Relaxed point defects in LaBaAl4 (P6/mmm)

Each is one defect in a periodic cell, named by the atoms that it adds and removes. Nearby atoms may have rearranged, and its site needn't be the most stable one. Unless it was free, the lattice is the bulk crystal's, which may come from another functional.

One interstitial H atom (Al8Ba2HLa2, net moment 0.2 μB), relaxed in r2SCAN with the lattice free:
13
Lattice="2.2753 3.9409 0 2.2753 -3.9409 0 0 0 -18.977" pbc="T T T"
Al 2.275 -1.328 -18.963
La 2.275 3.926 -16.861
Al 2.275 -1.328 -14.774
Al 2.275 1.299 -14.776
Ba 2.275 3.926 -12.075
Al 2.275 -1.328 -9.465
Al 2.275 1.299 -9.478
Ba 2.275 3.926 -6.859
H 2.275 -1.328 -6.072
Al 2.275 -1.328 -4.356
Al 2.275 1.299 -3.933
La 2.275 3.926 -2.226
Al 2.275 1.299 -0.106
